Relaxed point defects in C2B7N7 (Cm)

Each is one defect in a periodic cell, named by the atoms that it adds and removes. Nearby atoms may have rearranged, and its site needn't be the most stable one. Unless it was free, the lattice is the bulk crystal's, which may come from another functional.

C in place of one B atom (B125C37N126, charge +1), loosely relaxed in r2SCAN+rVV10:
288
Lattice="-10.4627 0 8.1238 10.963 0 7.689 0.2501 14.9845 7.9064" pbc="T T T"
C -0.835 1.209 1.962
C -1.377 1.22 3.264
N 2.205 1.248 3.324
N -1.4 3.736 3.352
C -1.654 0.007 3.927
B -1.678 2.493 4.011
B 1.909 2.496 3.98
B -1.681 4.986 4.031
B 1.882 5.004 3.969
C 4.918 0.001 5.135
N 4.894 2.453 5.212
C -2.216 0.004 5.272
N -2.238 2.453 5.346
N 1.354 2.501 5.308
N 1.327 5.006 5.298
N 1.323 7.514 5.3
N -2.237 4.964 5.357
N -5.768 -0.001 5.465
C 4.634 1.217 5.824
B 4.617 3.718 5.893
C -2.501 1.218 5.963
B 1.098 1.245 5.982
B -2.517 3.717 6.032
B 1.065 3.75 5.966
B -2.516 6.223 6.028
B 1.051 6.258 5.963
B 1.052 8.766 5.968
B -6.046 1.247 6.127
C 4.09 1.214 7.128
N 7.68 1.25 7.166
N 4.065 3.744 7.22
N 4.065 6.233 7.219
C -3.046 1.212 7.265
N 0.542 1.248 7.31
N 0.506 3.751 7.294
N 0.494 6.254 7.291
N 0.496 8.755 7.296
N 0.499 11.251 7.304
N -3.071 3.745 7.356
N -6.642 3.752 7.44
N -3.072 6.233 7.356
N -3.076 8.731 7.36
N -6.602 1.25 7.458
C 3.819 0.002 7.782
B 7.38 2.496 7.821
B 7.362 5.001 7.813
C -3.319 0 7.92
B 3.794 2.494 7.865
B 3.792 4.99 7.885
B 3.789 7.482 7.886
B 3.794 9.98 7.888
B 0.228 12.499 7.948
B -3.344 2.494 8.003
B 0.247 2.496 7.965
B -3.347 4.99 8.024
B 0.224 5 7.956
B -3.35 7.483 8.024
B 0.221 7.502 7.958
B -3.347 9.983 8.028
B 0.224 9.998 7.965
B -6.894 2.497 8.114
B -6.92 5.003 8.103
N 10.409 2.445 8.993
C 3.258 0.003 9.129
N 6.807 5.004 9.142
N 6.804 7.508 9.141
N 6.851 -0.001 9.161
N 3.234 2.454 9.206
N 6.831 2.501 9.152
N 3.236 4.966 9.216
N 3.233 7.471 9.217
N 3.237 9.974 9.218
N 3.264 12.477 9.229
C -0.307 14.98 9.201
C -3.882 0 9.266
N -3.906 2.453 9.342
N -0.309 2.5 9.295
N -0.333 5.003 9.286
N -0.336 7.507 9.287
N -0.332 10.017 9.292
N -0.332 12.531 9.283
N -7.452 2.502 9.443
N -7.48 5.007 9.432
N -3.904 4.967 9.353
N -3.907 7.476 9.354
N -3.903 9.979 9.357
B 10.113 3.724 9.725
C 2.976 1.218 9.815
B 6.573 1.246 9.826
B 6.542 3.75 9.811
B 6.53 6.256 9.807
B 6.532 8.76 9.808
B 2.96 3.718 9.884
B 2.961 6.22 9.883
B -0.611 6.252 9.95
B 2.96 8.724 9.883
B 2.975 11.228 9.888
B 3.009 13.732 9.902
C -0.592 13.759 9.892
C -4.167 1.216 9.954
B -0.567 1.246 9.967
B -4.183 3.718 10.024
B -0.598 3.748 9.953
B -4.18 6.225 10.019
B -4.181 8.729 10.021
B -0.609 8.757 9.955
B -4.168 11.232 10.028
B -0.61 11.261 9.964
B -7.702 1.245 10.119
B -7.74 3.752 10.102
B -7.755 6.259 10.098
C 2.432 1.217 11.122
N 5.985 3.751 11.14
N 9.553 6.231 11.059
N 5.974 6.253 11.136
N 5.977 8.751 11.137
N 5.978 11.241 11.138
N 6.022 1.25 11.156
N 2.407 3.742 11.214
N 2.404 6.224 11.217
N 2.403 8.722 11.214
N 2.415 11.224 11.217
N 2.454 13.728 11.232
C -1.134 13.774 11.189
C -4.711 1.213 11.258
N -1.123 1.25 11.299
N -4.737 3.744 11.349
N -1.157 3.749 11.283
N -4.736 6.234 11.349
N -1.168 6.249 11.279
N -1.165 8.748 11.283
N -1.163 11.24 11.286
N -8.301 3.753 11.429
N -8.312 6.257 11.427
N -4.738 8.731 11.351
N -8.308 8.759 11.433
N -4.726 11.231 11.357
N -4.689 13.732 11.374
B 9.275 7.484 11.728
B 9.277 9.983 11.729
C 2.159 0.014 11.784
B 5.728 2.497 11.812
B 5.704 5.001 11.802
B 5.701 7.502 11.803
B 5.704 9.995 11.805
B 5.706 12.491 11.783
C -4.983 0.001 11.913
B 2.14 2.495 11.851
B -1.439 4.998 11.945
B 2.133 4.982 11.883
B -1.442 7.497 11.946
B 2.13 7.475 11.88
B 2.134 9.975 11.88
B -1.434 12.488 11.931
B 2.159 12.48 11.889
B 2.182 14.98 11.899
B -1.397 -0.001 11.965
B -5.009 2.494 11.996
B -1.416 2.496 11.955
B -5.011 4.99 12.016
B -5.012 7.483 12.016
B -5.008 9.982 12.019
B -1.438 9.991 11.95
B -4.983 12.485 12.031
B -4.963 14.982 12.042
B -8.583 7.507 12.095
B -8.579 10.003 12.102
C 1.599 0.02 13.138
N 5.172 2.502 13.142
N 5.147 5.005 13.132
N 5.144 7.509 13.133
N 8.719 7.475 13.054
N 5.147 10.019 13.134
N 8.721 9.98 13.057
N 5.145 12.533 13.123
N 8.745 12.482 13.069
N 1.577 2.453 13.203
N 1.573 4.947 13.223
N 1.574 7.46 13.212
N 1.577 9.969 13.21
N 1.602 12.475 13.217
N 1.625 14.98 13.225
N -1.951 0 13.295
N -1.967 2.501 13.288
N -5.567 4.967 13.346
N -1.995 5.002 13.276
N -5.569 7.476 13.346
N -1.998 7.506 13.275
N -5.564 9.979 13.349
N -1.994 10.015 13.277
N -1.993 12.531 13.265
N -9.135 10.029 13.431
N -5.538 12.481 13.361
B 8.444 8.73 13.721
B 8.456 11.233 13.727
B 8.484 13.735 13.741
C 4.885 13.77 13.733
C 1.316 1.239 13.817
B 4.883 3.751 13.8
B 4.871 6.257 13.797
B 4.872 8.762 13.8
B 4.869 11.269 13.805
B -2.263 3.75 13.944
B 1.303 3.699 13.878
B 1.303 6.212 13.876
B -2.273 6.253 13.94
B 1.301 8.718 13.874
B -2.271 8.757 13.942
B 1.314 11.226 13.877
B -2.271 11.264 13.948
B 1.347 13.731 13.89
C -2.251 13.77 13.87
B -2.235 1.246 13.957
B -5.842 6.224 14.012
B -5.842 8.728 14.013
B -5.827 11.232 14.02
B -5.794 13.734 14.035
B -9.411 11.277 14.105
C 4.341 13.775 15.037
C 0.763 1.255 15.144
N 4.313 6.255 15.127
N 4.315 8.754 15.13
N 4.316 11.244 15.131
N 7.898 11.232 15.056
N 7.93 13.732 15.071
N 0.737 3.67 15.232
N 0.748 6.199 15.205
N 0.745 8.715 15.203
N 0.756 11.224 15.205
N 0.792 13.729 15.219
C -2.796 13.773 15.173
N -2.815 3.751 15.276
N -2.829 6.251 15.269
N -6.399 8.73 15.343
N -2.826 8.749 15.271
N -6.387 11.23 15.349
N -2.824 11.24 15.271
C -9.938 13.796 15.342
N -6.349 13.731 15.365
B 7.637 12.485 15.728
B 7.654 14.982 15.739
C 0.496 0.013 15.784
C 0.479 2.462 15.838
B 4.04 7.505 15.794
B 4.042 9.999 15.798
B 4.044 12.495 15.777
B 0.471 4.968 15.879
B -3.103 7.5 15.936
B 0.473 7.467 15.867
B -3.099 9.994 15.937
B 0.475 9.974 15.866
B -3.095 12.491 15.915
B 0.498 12.482 15.874
B 0.517 14.981 15.884
B -6.643 12.483 16.023
B -6.621 14.981 16.032
N 3.482 7.513 17.124
N 3.486 10.024 17.128
N 3.484 12.539 17.119
N 7.084 12.481 17.059
N -0.078 4.96 17.191
N -0.083 7.469 17.192
N -0.081 9.975 17.195
N -0.057 12.479 17.204
N -0.04 14.982 17.212
N -3.654 10.017 17.266
N -3.656 12.531 17.253
N -7.179 14.982 17.361
B 6.825 13.734 17.732
C 3.224 13.775 17.731
B 3.211 8.766 17.792
B 3.209 11.275 17.799
B -0.356 6.229 17.861
B -0.358 8.728 17.858
B -0.345 11.232 17.862
B -3.933 11.267 17.936
B -0.316 13.735 17.875
C -3.916 13.768 17.863
C 2.681 13.785 19.038
N 2.657 11.252 19.128
N -0.914 8.73 19.185
N -0.904 11.231 19.191
N -0.871 13.733 19.206
C -4.46 13.773 19.167
B 2.389 12.503 19.772
B -1.164 12.486 19.862
N 1.829 12.553 21.118
C 1.569 13.781 21.727

B in place of one C atom (B127C35N126, charge -1), relaxed in r2SCAN+rVV10:
288
Lattice="-10.4627 0 8.1238 10.963 0 7.689 0.2501 14.9845 7.9064" pbc="T T T"
B -0.827 1.244 1.987
N 2.22 1.25 3.332
C -1.403 1.221 3.362
N -1.408 3.756 3.391
C -1.664 0.001 3.968
B 1.934 0.001 3.994
B 1.918 2.494 3.985
B 1.893 4.993 3.974
B -5.194 0.001 4.146
B -1.687 2.494 4.059
B -1.684 4.991 4.051
C 4.934 -0.001 5.155
N 4.911 2.454 5.234
N 1.388 0 5.327
N 1.373 2.5 5.319
N 1.34 5 5.305
N 1.332 7.5 5.301
N -2.253 2.462 5.401
N -2.243 4.974 5.386
N -5.758 0 5.471
C 4.652 1.215 5.845
B 4.634 3.718 5.912
C -2.509 1.216 5.997
B 1.105 1.247 5.986
B 1.076 3.745 5.973
B -2.518 6.227 6.045
B 1.059 6.247 5.967
B 1.056 8.75 5.966
B -6.035 1.247 6.135
B -2.524 3.723 6.065
C 4.109 1.213 7.146
N 7.712 1.252 7.184
N 4.082 3.746 7.235
N 4.076 6.238 7.23
C -3.053 1.212 7.301
N 0.552 1.251 7.318
N 0.517 3.748 7.303
N 0.503 6.245 7.297
N 0.5 8.738 7.295
N 0.499 11.221 7.29
N -6.628 3.749 7.446
N -3.077 3.75 7.39
N -3.075 6.239 7.377
N -3.075 8.736 7.373
N -6.591 1.25 7.463
C 3.836 -0.001 7.796
B 7.42 2.496 7.841
B 7.381 4.997 7.823
B 7.453 0.001 7.858
B 3.812 2.494 7.883
B 3.805 4.992 7.898
B 3.798 7.488 7.892
B 3.798 9.99 7.891
B 0.227 12.475 7.939
B 0.277 0.002 7.985
B -3.346 2.495 8.032
B 0.257 2.494 7.974
B -3.348 4.995 8.048
B 0.233 4.994 7.963
B -3.349 7.488 8.039
B 0.226 7.491 7.961
B -3.341 9.989 8.04
B 0.224 9.983 7.961
B -6.87 0.001 8.13
B -6.888 2.494 8.119
B -6.913 4.995 8.107
N 10.403 2.526 9.043
C 3.274 -0.001 9.138
N 6.812 7.507 9.149
N 6.887 0 9.181
N 3.25 2.453 9.218
N 6.858 2.502 9.167
N 3.248 4.971 9.224
N 6.822 5.003 9.152
N 3.241 7.482 9.22
N 3.242 9.985 9.22
N 3.268 12.485 9.231
C -0.289 14.936 9.174
N -0.277 0.002 9.315
N -0.297 2.501 9.305
N -0.325 4.999 9.293
N -0.332 7.498 9.291
N -0.332 10 9.29
N -0.333 12.502 9.276
N -7.438 2.5 9.45
N -3.904 2.454 9.371
N -7.468 5 9.436
N -3.902 4.972 9.377
N -3.905 7.48 9.369
N -3.898 9.983 9.369
N -7.421 0.001 9.459
B 10.115 3.743 9.741
C 2.988 1.214 9.829
B 6.617 1.247 9.847
B 6.569 3.747 9.824
B 6.544 6.252 9.815
B 6.539 8.758 9.816
B 2.972 3.718 9.896
B 2.971 6.23 9.885
B 2.966 8.736 9.884
B 2.977 11.24 9.889
B 3.008 13.74 9.904
C -0.586 13.756 9.881
C -4.162 1.214 9.98
B -0.553 1.248 9.98
B -4.177 3.719 10.047
B -0.588 3.746 9.964
B -4.176 6.229 10.038
B -0.604 6.247 9.957
B -4.176 8.734 10.033
B -0.606 8.75 9.957
B -4.154 11.238 10.04
B -0.611 11.254 9.962
B -7.701 1.247 10.123
B -7.732 3.745 10.107
B -7.747 6.247 10.1
C 2.443 1.211 11.128
N 6.003 3.75 11.15
N 9.55 6.246 11.074
N 5.985 6.251 11.143
N 5.983 8.748 11.145
N 6.042 1.251 11.169
N 2.418 3.747 11.217
N 2.415 6.242 11.212
N 2.41 8.739 11.212
N 2.422 11.237 11.218
N 5.983 11.237 11.152
N 2.463 13.735 11.237
C -1.138 13.765 11.2
C -4.701 1.213 11.284
N -1.105 1.251 11.311
N -1.146 3.75 11.293
N -1.162 6.248 11.287
N -1.162 8.744 11.288
N -1.164 11.232 11.289
N -8.284 3.748 11.437
N -4.726 3.746 11.373
N -8.3 6.246 11.43
N -4.73 6.238 11.368
N -8.3 8.741 11.429
N -4.733 8.735 11.363
N -4.717 11.234 11.367
N -4.673 13.734 11.386
B 9.274 7.49 11.738
B 9.279 9.991 11.738
B 5.748 2.495 11.823
B 5.719 4.997 11.81
B 5.71 7.497 11.809
B 5.711 9.992 11.814
B 5.714 12.489 11.8
C -4.972 0 11.934
B 2.145 2.494 11.866
B 2.143 4.996 11.878
B 2.137 7.491 11.878
B 2.139 9.991 11.88
B -1.434 12.498 11.93
B 2.163 12.492 11.891
B -1.375 0.002 11.982
B -4.996 2.494 12.02
B -1.399 2.496 11.969
B -5 4.992 12.035
B -1.429 4.997 11.955
B -5.005 7.488 12.03
B -1.436 7.497 11.953
B -5 9.988 12.029
B -1.436 9.994 11.953
B -4.97 12.491 12.04
B -8.576 7.492 12.095
B -8.574 9.985 12.095
N 5.158 5.002 13.138
N 5.152 7.504 13.137
N 8.717 7.482 13.069
N 5.155 10.013 13.142
N 8.722 9.985 13.068
N 5.157 12.529 13.138
N 8.756 12.485 13.08
N 1.585 2.454 13.199
N 5.186 2.501 13.15
N 1.587 4.98 13.202
N 1.581 7.486 13.206
N 1.586 9.986 13.21
N 1.618 12.485 13.225
C -1.977 14.977 13.218
N -1.927 0.002 13.31
N -1.952 2.502 13.298
N -1.986 5.003 13.284
N -1.993 7.506 13.282
N -1.992 10.014 13.285
N -1.998 12.529 13.281
N -5.554 4.97 13.364
N -5.561 7.48 13.359
N -9.13 10.004 13.422
N -5.559 9.983 13.357
N -5.532 12.484 13.367
B 8.445 8.735 13.732
B 8.465 11.239 13.739
C 4.9 13.769 13.75
C 1.321 1.211 13.816
B 4.895 3.747 13.807
B 4.879 6.25 13.801
B 4.88 8.755 13.804
B 4.88 11.265 13.814
B 8.511 13.74 13.76
B 1.31 3.726 13.872
B 1.308 6.234 13.871
B -2.262 6.252 13.948
B 1.306 8.738 13.873
B -2.265 8.759 13.948
B 1.323 11.241 13.88
B 1.355 13.74 13.894
C -2.261 13.765 13.901
B -2.198 1.248 13.979
B -2.24 3.748 13.958
B -5.831 6.228 14.026
B -5.836 8.734 14.022
B -5.823 11.239 14.025
B -2.27 11.27 13.955
B -5.788 13.739 14.041
B -9.41 11.255 14.091
C 0.782 1.208 15.114
N 4.321 6.248 15.13
N 4.323 8.745 15.132
N 4.328 11.236 15.138
N 7.906 11.235 15.067
N 7.959 13.735 15.089
C 4.357 13.77 15.051
N 0.761 3.766 15.188
N 0.752 6.251 15.198
N 0.75 8.743 15.202
N 0.764 11.239 15.209
N 0.801 13.736 15.225
C -2.804 13.767 15.204
N -2.799 3.751 15.285
N -2.82 6.251 15.277
N -6.393 8.736 15.35
N -2.821 8.748 15.279
N -2.823 11.238 15.284
C -9.93 13.748 15.31
N -6.383 11.236 15.353
N -6.345 13.735 15.369
B 7.661 12.491 15.745
B 0.487 2.515 15.848
B 4.047 7.494 15.796
B 4.052 9.99 15.799
B 4.058 12.488 15.785
B 0.479 5.003 15.867
B -3.094 7.498 15.943
B 0.474 7.495 15.868
B -3.095 9.994 15.946
B 0.479 9.993 15.87
B -3.097 12.487 15.935
B 0.505 12.493 15.881
C -3.073 14.982 15.854
B -6.642 12.491 16.025
N 3.491 7.501 17.124
N 3.496 10.009 17.126
N 3.496 12.527 17.121
N 7.102 12.483 17.072
N -0.077 5.004 17.197
N -0.083 7.496 17.198
N -0.078 9.992 17.2
N -0.05 12.488 17.211
C -3.631 14.983 17.198
N -3.651 10.015 17.276
N -3.655 12.529 17.275
C 3.237 13.767 17.731
B 3.219 8.752 17.79
B 3.219 11.261 17.796
B 6.861 13.739 17.751
B -0.356 6.245 17.866
B -0.357 8.743 17.865
B -0.341 11.243 17.87
B -0.305 13.741 17.887
C -3.914 13.768 17.886
B -3.929 11.265 17.95
C 2.691 13.766 19.031
N 2.665 11.229 19.117
N -0.915 8.741 19.195
N -0.901 11.238 19.199
N -0.858 13.736 19.217
C -4.453 13.771 19.19
C 2.419 14.98 19.685
B 2.393 12.481 19.763
B -1.153 12.492 19.874
C 1.858 14.978 21.023
N 1.833 12.515 21.094
C 1.574 13.756 21.704
C 0.762 14.956 23.662
